Relaxed structures from a DFT study of interstitial H near the interface of SiO2 on Si(001) under 1.5% biaxial tension

They can include metastable forms and reference structures, such as a clean host or a free molecule. Learned potentials proposed many of the starting structures, and made any amorphous part.

A periodic cell (H13O138Si266, charge +1), relaxed in HSE06:
417
Lattice="11.0519 11.0519 0 -11.0519 11.0519 0 0.5807 0.1501 29.684" pbc="T T T"
O -8.19 8.309 0.191
O 2.863 8.309 0.187
O -2.599 2.74 0.29
O -2.604 13.794 0.287
Si 1.705 7.208 0.628
Si 1.702 18.26 0.627
Si -1.743 9.249 0.742
Si -7.064 9.438 0.653
Si 3.983 9.441 0.652
Si -9.728 12.318 0.723
Si 1.324 12.317 0.71
Si -6.585 15.235 0.657
Si 4.469 15.233 0.655
Si -1.746 20.297 0.739
Si -3.453 7.497 0.79
Si 7.362 12.648 0.781
Si -3.691 12.65 0.783
Si -3.457 18.548 0.784
Si -1.478 3.811 0.868
Si -1.483 14.865 0.868
Si 2.889 5.512 1.866
Si -5.372 8.325 1.937
Si 5.678 8.328 1.931
Si 2.885 16.558 1.861
Si -2.597 5.594 1.976
Si 0.103 8.331 1.968
Si -8.181 11.061 1.987
Si 2.866 11.061 1.983
Si -2.601 16.647 1.975
Si 0.099 19.379 1.966
Si -2.615 11.012 2.079
Si 8.434 11.008 2.074
Si -5.29 13.864 2.053
Si 5.762 13.86 2.05
Si 0.071 2.641 2.162
Si 0.067 13.688 2.153
Si 1.525 4.143 3.293
Si -6.747 6.868 3.252
Si 4.309 6.876 3.255
Si -9.575 9.697 3.34
Si 1.48 9.703 3.345
Si 4.295 12.447 3.299
Si -6.753 12.451 3.305
Si 1.52 15.188 3.286
Si -3.97 4.223 3.379
Si -1.178 6.887 3.353
Si -4.089 9.712 3.376
Si 6.959 9.71 3.373
Si -3.969 15.28 3.383
Si -1.182 17.936 3.352
Si -1.258 12.338 3.49
Si 9.789 12.333 3.485
Si -8.147 8.271 4.607
Si -2.633 8.291 4.646
Si 2.912 8.28 4.612
Si 2.905 13.821 4.644
Si -2.64 19.34 4.644
Si -2.625 2.774 4.709
Si -5.403 5.546 4.693
Si 0.181 5.512 4.693
Si -5.419 11.093 4.719
Si 5.628 11.089 4.715
Si -8.142 13.83 4.652
Si -2.619 13.834 4.713
Si -5.397 16.609 4.696
Si 0.177 16.557 4.688
Si 0.157 11.018 4.786
Si 0.146 22.059 4.779
Si -1.217 4.136 6.027
Si -4.006 6.925 6.016
Si 1.557 6.913 6.006
Si -1.261 9.642 6.049
Si -6.798 9.663 5.997
Si 4.257 9.669 6.011
Si -9.521 12.446 6.025
Si -4.016 12.467 6.043
Si 1.541 12.453 6.046
Si 7.026 12.461 6.041
Si -6.769 15.211 6.016
Si -1.213 15.193 6.041
Si 4.272 15.193 6.009
Si -4.004 17.984 6.03
Si 1.55 17.953 6.004
Si -1.274 20.686 6.049
Si -2.618 5.523 7.342
Si 0.135 19.309 7.349
Si 0.148 2.759 7.379
Si 2.919 5.544 7.374
Si -5.397 8.306 7.352
Si 0.151 8.273 7.355
Si 5.66 8.317 7.372
Si -8.16 11.048 7.35
Si -2.623 11.068 7.37
Si 2.906 11.054 7.379
Si 8.409 11.057 7.371
Si -5.388 13.846 7.369
Si 0.155 13.824 7.401
Si 5.648 13.831 7.369
Si -2.612 16.584 7.358
Si 2.906 16.57 7.365
Si 1.532 4.149 8.698
Si -1.231 6.896 8.68
Si 4.296 6.929 8.73
Si -4.016 9.691 8.694
Si 1.512 9.67 8.706
Si 7.029 9.698 8.735
Si -6.773 12.445 8.664
Si -1.238 12.439 8.733
Si 4.29 12.443 8.714
Si 9.795 12.434 8.714
Si -3.991 15.213 8.711
Si 1.53 15.21 8.742
Si 7.042 15.206 8.689
Si -1.23 17.948 8.715
Si 4.292 17.949 8.695
Si 1.501 20.71 8.676
Si 0.147 5.525 10.025
Si -2.626 8.278 9.998
Si 8.428 8.285 10.036
Si -5.402 11.094 10.01
Si -8.124 13.823 10.024
Si 8.396 13.824 10.048
Si 5.686 16.583 10.047
Si 2.881 19.322 10.011
Si 0.129 22.082 10.028
Si 2.901 8.316 10.072
Si 0.147 11.043 10.063
Si 5.658 11.094 10.09
Si -2.622 13.836 10.074
Si 2.925 13.818 10.066
Si -5.354 16.599 10.059
Si 0.141 16.59 10.088
Si -1.273 4.178 11.345
Si -6.771 9.664 11.287
Si -9.51 12.418 11.319
Si -3.982 6.917 11.379
Si 1.525 6.887 11.382
Si 7.073 6.922 11.418
Si -1.268 9.641 11.352
Si 4.266 9.726 11.429
Si 9.796 9.658 11.383
Si 1.554 12.421 11.394
Si -4.051 12.465 11.389
Si -6.735 15.201 11.377
Si -1.237 15.215 11.435
Si 4.315 15.207 11.401
Si 1.531 17.976 11.431
Si 7.024 12.483 11.457
Si 0.136 2.769 12.581
Si -5.391 8.334 12.643
Si -8.139 11.003 12.639
Si -2.7 11.007 12.647
Si 2.966 5.535 12.716
Si 0.091 8.23 12.691
Si 5.678 8.337 12.709
Si 8.416 11.031 12.723
Si 0.18 13.802 12.702
Si 2.957 16.589 12.742
Si -2.611 5.547 12.759
Si 2.897 11.086 12.832
Si -5.39 13.868 12.797
Si 5.645 13.877 12.846
Si -2.614 16.603 12.807
Si 0.099 19.346 12.767
Si 1.494 4.131 13.926
Si -1.293 12.385 13.882
Si 9.839 12.468 13.941
Si 1.457 9.582 14.009
Si -6.751 12.32 14.005
Si 4.34 18.051 14.028
Si 1.536 20.735 14.042
Si -1.251 6.913 14.144
Si 4.334 6.971 14.064
Si -4.06 9.661 14.055
Si 7.028 9.685 14.105
Si 1.587 15.171 14.051
Si 4.273 12.495 14.241
Si -3.999 15.261 14.198
Si 7.057 15.3 14.167
Si -1.225 17.969 14.189
Si 2.7 2.52 15.158
Si -0.025 10.927 15.224
Si 0.233 0.143 15.318
Si -2.521 13.769 15.323
Si 8.497 13.804 15.33
Si 0.22 5.478 15.368
Si 2.871 8.284 15.379
Si 0.233 16.517 15.408
Si 2.886 19.347 15.372
Si 5.749 5.756 15.53
Si -5.229 5.856 15.481
Si -2.69 8.323 15.456
Si 8.449 8.379 15.491
Si -5.382 11.052 15.464
Si 5.694 11.075 15.507
Si 3.072 14.087 15.589
O 1.035 11.953 15.937
O 1.417 1.487 16.003
O -7.507 14.311 16.337
Si -0.896 3.824 16.585
Si -0.781 14.754 16.58
Si 1.783 6.654 16.707
Si -6.937 9.759 16.703
Si 4.119 9.757 16.705
Si -1.573 9.936 16.701
Si 9.645 10.027 16.742
Si 7.404 12.249 16.72
Si -3.69 12.261 16.68
Si 4.253 15.767 16.683
Si 1.809 17.706 16.71
Si 4.199 4.66 16.891
Si 7.02 7.224 17.05
Si -4.054 7.243 17.057
Si 0.82 13.102 17.057
O 2.335 13.701 17.052
O -2.638 11.1 17.206
O 8.532 11.142 17.211
O 3.044 16.756 17.233
O 2.95 5.638 17.282
Si 0.711 2.343 17.354
H -7.863 10.701 17.401
H 3.209 10.684 17.433
H -1.32 4.305 17.91
O -4.268 13.191 17.897
O 5.079 15.117 17.929
H -1.209 15.154 17.934
H 1.838 3.007 18.016
O 0.966 7.306 17.953
O -0.977 9.144 18.009
O 6.884 13.145 17.98
O 1.034 18.356 17.989
O -0.856 20.229 18.025
Si -5.563 8.665 18.203
Si 5.505 8.655 18.189
O -5.964 15.278 18.166
O 0.122 1.187 18.332
O 0.317 12.331 18.383
O -3.448 4.562 18.704
Si -0.356 7.822 18.726
Si -4.628 14.541 18.715
Si 6.387 14.529 18.664
O -3.377 15.585 18.719
O -1.404 17.661 18.723
Si -0.302 18.862 18.736
O -1.43 6.595 18.76
Si -2.996 6.126 18.94
Si -2.96 17.165 18.933
O -4.955 9.946 19.046
O 6.114 9.934 19.041
O -6.16 7.636 19.339
O 4.896 7.624 19.317
Si 0.011 1.183 19.964
Si 0.061 12.295 19.974
O 5.913 14.184 20.149
O 0.114 8.287 20.198
O -5.033 14.096 20.195
O 0.112 19.291 20.235
O -1.533 12.222 20.317
O 0.773 2.522 20.439
O 9.493 12.211 20.375
O -3.242 6.381 20.534
Si -5.252 10.506 20.545
Si 5.782 10.506 20.53
O -10.364 10.868 20.512
O 0.714 10.918 20.547
O 0.728 13.64 20.538
O -3.215 17.426 20.526
O -6.233 11.786 20.607
O 4.831 11.809 20.566
O -7.672 13.944 20.741
O 3.336 13.937 20.805
Si -6.37 7.765 20.949
Si 4.674 7.758 20.924
Si -6.201 13.351 21.025
Si 4.822 13.368 21.012
O 1.74 4.929 21.115
O -3.837 10.981 21.132
O 1.742 16.028 21.138
O 3.152 7.291 21.219
Si 0.055 9.575 21.18
O 7.191 10.951 21.164
Si 0.037 20.592 21.194
Si 1.909 3.305 21.299
O -5.992 9.299 21.348
O 5.009 9.305 21.315
O 3.154 18.385 21.256
Si -2.292 11.292 21.422
Si 1.885 14.405 21.362
O 9.525 9.847 21.484
O -1.508 9.88 21.482
Si 8.733 11.255 21.46
O -5.416 6.782 21.796
O 5.651 6.804 21.777
Si 2.42 6.093 22.03
Si -3.935 6.174 21.991
Si -3.925 17.234 21.98
Si 2.423 17.178 22.058
O -3.994 4.613 22.444
O -4.008 15.675 22.441
O 5.334 13.577 22.532
O 0.819 9.23 22.551
O -5.748 13.593 22.556
O 0.806 20.296 22.571
O 1.659 2.815 22.81
O -2.199 12.05 22.831
O 3.561 5.307 22.86
O 8.848 12 22.87
O 1.637 13.958 22.887
O 3.562 16.378 22.877
O 1.367 6.727 23.073
O 1.378 17.805 23.112
O -3.178 18.07 23.148
O -3.192 7.014 23.159
Si -4.764 14.581 23.386
Si 6.294 14.569 23.38
H 2.059 3.283 23.548
H 2.067 14.422 23.61
Si 0.701 8.074 23.675
Si 0.7 19.147 23.706
O -0.837 7.766 23.98
O -0.837 18.832 24.01
O -3.749 13.636 24.217
O 7.304 13.627 24.222
Si -2.836 12.295 24.284
Si 8.2 12.279 24.312
Si 3.994 5.175 24.399
O -5.669 15.416 24.436
O 5.385 15.403 24.427
Si 4.009 16.235 24.41
Si -2.289 7.312 24.471
Si -2.292 18.363 24.474
O -3.701 10.969 24.702
O 7.322 10.964 24.727
O 2.777 4.309 25.045
O 4.174 6.637 25.046
O 1.413 8.562 25.027
O 2.791 15.382 25.069
O 4.204 17.696 25.054
O 1.413 19.649 25.05
O -2.153 5.925 25.312
O -1.585 12.57 25.27
O 9.45 12.557 25.301
O -2.159 16.971 25.307
O -2.896 8.523 25.382
O 8.137 8.514 25.386
H 2.866 10.595 25.446
O -5.422 8.896 25.469
O 5.611 8.884 25.472
H -8.168 10.618 25.467
Si -4.003 9.685 25.664
Si 7.028 9.67 25.677
O 0.808 2.737 25.889
O 0.815 13.798 25.899
Si -6.349 7.734 26.146
Si 4.681 7.72 26.142
Si -8.817 9.482 26.131
Si 2.217 9.461 26.112
Si 2.086 3.625 26.338
Si -0.684 2.275 26.381
Si -0.681 13.329 26.369
Si 2.093 14.682 26.35
O -1.466 3.666 26.735
O -7.659 8.49 26.743
O 3.373 8.477 26.742
O -1.47 14.715 26.731
Si -1.894 5.241 26.758
Si -1.897 16.289 26.753
O -7.832 13.754 27.025
O 3.227 13.753 27.027
O -5.591 15.208 27.148
O 5.46 15.221 27.146
O -5.502 6.867 27.24
O 5.533 6.851 27.232
O 1.185 10.059 27.222
O -4.027 10.336 27.157
O 7.012 10.314 27.173
O 1.211 21.129 27.249
O 1.656 4.819 27.324
O 1.663 15.871 27.341
O -0.683 6.081 27.468
O -0.442 12.214 27.537
O -5.619 12.504 27.496
O 5.447 12.51 27.486
O -0.684 17.129 27.458
O -0.433 1.169 27.555
O -3.285 5.381 27.569
O -3.289 16.434 27.563
Si -6.385 13.911 27.728
Si 4.676 13.914 27.723
Si -4.88 16.521 27.808
Si 6.177 16.528 27.812
Si 0.224 10.893 28.231
Si 11.281 10.898 28.249
Si -4.805 11.288 28.214
Si 6.244 11.289 28.216
Si 0.621 5.578 28.297
Si 0.618 16.634 28.299
O -0.89 9.881 28.856
O 10.164 9.877 28.853
O 1.45 6.77 29.012
H -3.161 7.395 29.043
O -5.841 10.343 29.03
O 5.198 10.36 29.034
O 1.443 17.832 29.01
H -3.164 18.443 29.039
O -3.726 12.005 29.179
O 7.329 12.004 29.174
O -6.581 14.246 29.302
O 4.483 14.242 29.299
H 2.47 2.325 29.408
O 0.064 4.498 29.352
H 2.478 13.388 29.412
O 0.056 15.56 29.354
O -5.152 16.45 29.41
O 5.901 16.453 29.413
O 1.048 11.363 29.537
O -10.02 11.362 29.57

A periodic cell (H13O138Si266, charge -1), relaxed in HSE06:
417
Lattice="11.0519 11.0519 0 -11.0519 11.0519 0 0.5807 0.1501 29.684" pbc="T T T"
O -8.19 8.312 0.184
O 2.863 8.311 0.186
O -2.601 2.74 0.29
O -2.603 13.793 0.29
Si 1.705 7.208 0.629
Si -7.065 9.442 0.65
Si 1.703 18.262 0.627
Si -1.743 9.248 0.741
Si 3.987 9.442 0.652
Si -9.729 12.325 0.721
Si 1.324 12.322 0.719
Si -6.58 15.235 0.657
Si 4.47 15.236 0.656
Si -1.743 20.302 0.74
Si -3.455 7.497 0.79
Si -3.692 12.648 0.784
Si 7.361 12.649 0.785
Si -3.454 18.55 0.79
Si -1.482 3.813 0.872
Si -1.485 14.866 0.873
Si 2.888 5.509 1.865
Si -5.374 8.328 1.935
Si 5.679 8.328 1.937
Si 2.886 16.562 1.863
Si -2.6 5.595 1.98
Si 0.1 8.327 1.969
Si -8.186 11.061 1.986
Si 2.866 11.062 1.987
Si -2.602 16.647 1.982
Si 0.1 19.38 1.969
Si -2.619 11.008 2.078
Si 8.433 11.009 2.079
Si -5.291 13.86 2.055
Si 5.76 13.862 2.054
Si 0.067 2.64 2.164
Si 0.067 13.692 2.161
Si 1.523 4.141 3.296
Si -6.747 6.873 3.255
Si 4.306 6.872 3.257
Si -9.575 9.699 3.345
Si 1.476 9.699 3.345
Si -6.758 12.45 3.308
Si 4.295 12.451 3.308
Si 1.522 15.193 3.293
Si -3.971 4.224 3.386
Si -1.182 6.885 3.359
Si -4.093 9.711 3.379
Si 6.96 9.711 3.38
Si -3.972 15.275 3.387
Si -1.181 17.937 3.358
Si -1.264 12.333 3.489
Si 9.788 12.334 3.492
Si -8.146 8.274 4.614
Si 2.905 8.273 4.614
Si -2.626 2.775 4.717
Si 0.177 5.508 4.698
Si -5.404 5.551 4.699
Si -2.64 8.289 4.652
Si -5.424 11.089 4.723
Si 5.628 11.091 4.724
Si -8.146 13.826 4.658
Si -2.625 13.825 4.716
Si 2.905 13.828 4.657
Si -5.403 16.602 4.7
Si 0.179 16.559 4.696
Si -2.638 19.34 4.653
Si 0.145 11.009 4.785
Si 0.146 22.06 4.785
Si -1.217 4.134 6.04
Si -4.01 6.926 6.03
Si 1.551 6.906 6.015
Si -6.801 9.664 6.01
Si 4.251 9.664 6.01
Si -9.523 12.445 6.038
Si 1.528 12.446 6.036
Si -6.775 15.205 6.026
Si -1.214 15.184 6.037
Si 4.276 15.207 6.025
Si -4.008 17.977 6.029
Si 1.552 17.958 6.014
Si -1.272 9.636 6.06
Si -4.024 12.462 6.052
Si 7.028 12.463 6.052
Si -1.271 20.688 6.06
Si -2.615 16.571 7.35
Si 0.147 2.756 7.396
Si -2.62 5.522 7.355
Si 2.91 5.533 7.386
Si -5.401 8.309 7.37
Si 0.138 8.262 7.363
Si 5.652 8.308 7.368
Si -8.162 11.048 7.368
Si 2.888 11.049 7.366
Si -2.639 11.059 7.385
Si 8.415 11.06 7.384
Si -5.397 13.837 7.381
Si 0.148 13.809 7.398
Si 5.654 13.839 7.38
Si 2.912 16.588 7.386
Si 0.14 19.314 7.363
Si 1.53 4.14 8.725
Si -1.235 6.884 8.703
Si 4.29 6.921 8.732
Si -4.032 9.691 8.726
Si 1.501 9.665 8.702
Si 7.02 9.691 8.722
Si -6.783 12.445 8.693
Si -1.251 12.431 8.741
Si 4.269 12.445 8.689
Si 9.801 12.433 8.741
Si -3.993 15.206 8.711
Si 1.533 15.194 8.726
Si 7.053 15.207 8.715
Si -1.234 17.934 8.7
Si 4.29 17.975 8.737
Si 1.5 20.718 8.705
Si -2.635 8.269 10.017
Si 5.629 11.095 10.048
Si -2.631 19.321 10.011
Si 0.139 5.507 10.056
Si 2.883 8.307 10.065
Si 0.136 11.032 10.067
Si -5.423 11.094 10.054
Si -8.132 13.814 10.063
Si -2.639 13.824 10.085
Si 2.925 13.817 10.063
Si 8.414 13.827 10.084
Si -5.36 16.584 10.058
Si 0.143 16.565 10.058
Si 5.689 16.588 10.067
Si 2.886 19.363 10.069
Si 0.137 22.088 10.068
Si 1.538 1.373 11.392
Si -1.236 4.151 11.422
Si -3.979 6.909 11.414
Si 1.527 6.877 11.392
Si 7.067 6.916 11.401
Si -1.271 9.627 11.368
Si 9.776 9.634 11.363
Si -6.804 9.735 11.404
Si 4.249 9.731 11.393
Si 1.547 12.418 11.384
Si -4.072 12.471 11.425
Si 6.981 12.469 11.416
Si -6.733 15.202 11.398
Si -1.234 15.205 11.418
Si 4.322 15.197 11.411
Si 1.525 17.939 11.401
Si 8.345 11.005 12.648
Si 0.165 2.745 12.709
Si 2.954 5.521 12.731
Si 0.081 8.204 12.706
Si -5.395 8.34 12.667
Si 5.654 8.34 12.664
Si -2.707 11 12.654
Si 0.176 13.796 12.698
Si 2.959 16.584 12.739
Si 0.087 19.283 12.71
Si -2.604 5.533 12.797
Si -8.163 11.093 12.819
Si 2.892 11.086 12.811
Si -2.608 16.591 12.781
Si -5.414 13.868 12.852
Si 5.662 13.87 12.854
Si -1.296 12.38 13.884
Si 9.722 12.4 13.887
Si 1.56 4.132 14.043
Si 4.328 6.99 14.025
Si 1.462 9.577 13.983
Si 1.585 15.167 14.046
Si 4.341 18.041 14.043
Si 1.453 20.658 14.011
Si -4.061 9.663 14.078
Si 6.984 9.674 14.064
Si -1.215 6.866 14.189
Si -6.81 12.503 14.245
Si 4.269 12.486 14.221
Si 7.103 15.243 14.21
Si -3.984 15.274 14.184
Si -1.243 17.951 14.168
Si -0.015 10.912 15.207
Si 11.029 10.969 15.216
Si -2.53 13.761 15.326
Si 0.181 5.375 15.443
Si -2.675 8.3 15.45
Si 2.851 8.273 15.358
Si 8.37 8.33 15.447
Si 8.616 13.812 15.39
Si 0.225 16.513 15.398
Si 2.863 19.342 15.36
Si -5.211 5.828 15.473
Si 5.814 5.838 15.473
Si -5.381 11.068 15.481
Si 5.689 11.076 15.489
Si 3.016 3.044 15.591
Si 3.08 14.083 15.576
O 0.98 0.995 15.915
O 1.038 11.939 15.931
Si -0.781 14.742 16.569
Si 4.233 4.706 16.678
Si 1.773 6.62 16.683
Si -6.941 9.75 16.693
Si 4.102 9.752 16.672
Si -1.544 9.901 16.689
Si 9.514 9.928 16.691
Si -3.664 12.221 16.699
Si 7.415 12.258 16.691
Si 4.259 15.764 16.682
Si 1.808 17.699 16.702
Si -0.931 3.849 16.855
Si 0.695 2.167 17.031
O 2.247 2.722 17.041
Si 7.003 7.238 17.035
Si 0.826 13.096 17.04
O 2.339 13.693 17.039
Si -4.024 7.209 17.053
O 3.038 5.705 17.229
O -2.586 11.079 17.207
O 8.453 11.078 17.217
O 3.036 16.739 17.229
H -7.846 10.677 17.431
H 3.2 10.678 17.414
O -5.976 15.115 17.924
H -1.2 15.133 17.931
O 5.072 15.118 17.939
O 1.022 7.3 17.969
O -0.929 9.127 18
O -4.192 13.122 17.959
O 6.84 13.116 17.965
O 1.022 18.339 17.983
O -0.937 20.163 17.987
Si -5.544 8.645 18.168
Si 5.484 8.661 18.167
O 0.306 1.268 18.346
O 0.335 12.334 18.38
Si -4.654 14.522 18.628
O -3.422 15.593 18.648
O -3.447 4.528 18.726
Si -0.309 7.804 18.722
Si 6.387 14.508 18.652
O -1.401 17.611 18.722
Si -0.328 18.843 18.71
O -1.392 6.594 18.788
Si -2.942 6.075 18.916
Si -2.972 17.156 18.892
O -4.939 9.935 19.015
O 6.086 9.945 19.02
O -6.151 7.636 19.324
O 4.907 7.634 19.323
Si 0.059 1.24 19.925
Si 0.067 12.303 19.964
O -5.101 14.195 20.133
O 5.908 14.164 20.144
O 0.153 8.294 20.198
O 0.095 19.311 20.202
O -1.528 12.226 20.308
O 9.521 12.236 20.311
O 0.753 2.561 20.526
O -3.23 6.363 20.512
Si -5.245 10.521 20.496
Si 5.79 10.521 20.507
O -10.357 10.902 20.506
O -6.201 11.82 20.545
O 0.718 13.655 20.538
O -3.223 17.402 20.496
O 0.723 10.934 20.555
O 4.806 11.8 20.578
O 3.328 13.939 20.805
O -7.685 13.953 20.768
Si -6.356 7.786 20.926
Si 4.702 7.775 20.926
Si -6.203 13.381 20.98
Si 4.814 13.363 21.004
O 1.76 4.965 21.134
O -3.832 10.98 21.11
O 7.203 11.005 21.105
O 1.75 16.041 21.128
Si 0.033 20.623 21.149
O 3.178 7.329 21.248
Si 0.067 9.581 21.168
O 3.17 18.398 21.248
Si 1.908 3.337 21.331
O -6.001 9.329 21.315
O 5.06 9.313 21.327
Si -2.289 11.286 21.399
Si 8.751 11.299 21.392
Si 1.88 14.418 21.352
O -1.501 9.876 21.461
O 9.521 9.878 21.453
O -5.397 6.82 21.79
O 5.668 6.807 21.782
Si 2.443 6.123 22.039
Si -3.924 6.181 21.961
Si -3.908 17.231 21.956
Si 2.436 17.193 22.041
O -4.021 4.625 22.436
H -0.772 4.887 22.38
O -3.983 15.678 22.439
H -1.267 4.34 22.476
O -5.706 13.589 22.51
O 5.317 13.579 22.53
O 0.791 20.304 22.535
O 0.814 9.251 22.557
O -2.195 12.032 22.819
O 8.846 12.035 22.819
O 1.694 2.878 22.862
O 3.581 5.331 22.872
O 1.623 13.983 22.882
O 3.568 16.388 22.87
O 1.391 6.753 23.09
O -3.173 7.011 23.14
O 1.39 17.819 23.098
O -3.145 18.068 23.12
Si -4.747 14.576 23.362
Si 6.282 14.573 23.366
H 2.114 3.362 23.576
H 2.061 14.45 23.598
Si 0.709 8.095 23.678
Si 0.71 19.167 23.675
O -0.825 7.771 23.995
O -0.816 18.836 24.022
O -3.737 13.632 24.205
O 7.303 13.635 24.204
Si -2.829 12.289 24.268
Si 8.214 12.293 24.267
Si 4.022 5.182 24.401
O -5.657 15.397 24.422
O 5.377 15.395 24.43
Si 4.009 16.239 24.401
Si -2.284 7.31 24.456
Si -2.279 18.366 24.455
O -3.697 10.97 24.701
O 7.348 10.972 24.703
O 1.419 8.591 25.031
O 1.437 19.683 25.01
O 2.801 4.335 25.066
O 4.216 6.64 25.054
O 2.785 15.397 25.066
O 4.209 17.697 25.052
O -2.156 5.928 25.308
O -1.576 12.566 25.257
O 9.467 12.574 25.256
O -2.158 16.977 25.3
O -2.898 8.52 25.371
O 8.142 8.517 25.367
O -5.423 8.899 25.47
O 5.622 8.902 25.474
H -8.146 10.639 25.489
H 2.886 10.612 25.466
Si -4.001 9.684 25.658
Si 7.045 9.685 25.659
O 0.819 2.747 25.889
O 0.82 13.798 25.895
Si -6.348 7.735 26.142
Si 4.703 7.733 26.146
Si -8.81 9.492 26.119
Si 2.231 9.473 26.119
Si 2.097 3.632 26.34
Si 2.097 14.686 26.345
Si -0.679 2.278 26.355
Si -0.678 13.328 26.358
O -1.465 3.666 26.721
Si -1.891 5.241 26.748
O -7.662 8.489 26.736
O 3.386 8.481 26.739
O -1.467 14.715 26.717
Si -1.893 16.291 26.742
O -7.823 13.754 27.023
O 3.234 13.757 27.016
O -5.59 15.222 27.144
O 5.468 15.22 27.146
O -5.5 6.867 27.239
O 5.553 6.869 27.243
O 1.202 10.067 27.234
O -4.024 10.333 27.154
O 7.027 10.331 27.156
O 1.204 21.122 27.234
O 1.664 4.815 27.338
O 1.666 15.864 27.348
O -0.677 17.127 27.448
O -0.442 1.162 27.524
O -0.677 6.077 27.458
O -0.441 12.213 27.529
O -5.607 12.51 27.487
O 5.446 12.509 27.489
O -3.28 5.382 27.566
O -3.281 16.432 27.56
Si -6.376 13.916 27.722
Si 4.679 13.917 27.722
Si -4.871 16.528 27.81
Si 6.182 16.53 27.81
Si 0.227 10.898 28.234
Si 11.28 10.901 28.232
Si -4.801 11.29 28.209
Si 6.252 11.289 28.211
Si 0.622 5.578 28.3
Si 0.618 16.632 28.299
O -0.886 9.882 28.853
O 10.167 9.884 28.853
O 1.449 6.774 29.01
H -3.161 7.394 29.043
O -5.843 10.349 29.024
O 5.21 10.349 29.027
O 1.443 17.831 29.009
H -3.16 18.445 29.044
O -3.723 12.006 29.174
O 7.331 12.005 29.175
O -6.569 14.247 29.296
O 4.481 14.248 29.295
H 2.48 2.343 29.423
O 0.057 4.504 29.354
H 2.479 13.389 29.417
O 0.048 15.562 29.353
O -5.144 16.45 29.411
O 5.904 16.454 29.411
O -10.013 11.382 29.541
O 1.04 11.375 29.542
